Relaxed structures from a DFT study of a free-standing 0.45 nm diameter [110] nanowire of Ir (Fm-3m); 3 atoms per repeat

They can include metastable forms, forms that only their symmetry keeps from distorting, and reference structures, such as a clean host or a free molecule. Many lattices were held, and may come from another functional.

A wire (3 Ir atoms), relaxed in PBEsol:
3
Lattice="2.724 0 0 0 14 0 0 -7 12.1244" pbc="T F F"
Ir 0 2.555 5.394
Ir 1.362 4.669 5.412
Ir 1.362 3.276 7.381

A wire (3 Ir atoms), relaxed in r2SCAN:
3
Lattice="2.724 0 0 0 14 0 0 -7 12.1244" pbc="T F F"
Ir 0 2.544 5.386
Ir 1.362 4.676 5.414
Ir 1.362 3.28 7.387

A wire (3 Ir atoms, net moment 1.8 μB), relaxed in r2SCAN:
3
Lattice="2.724 0 0 0 14 0 0 -7 12.1244" pbc="T F F"
Ir 0 2.537 5.381
Ir 1.362 4.682 5.412
Ir 1.362 3.281 7.394
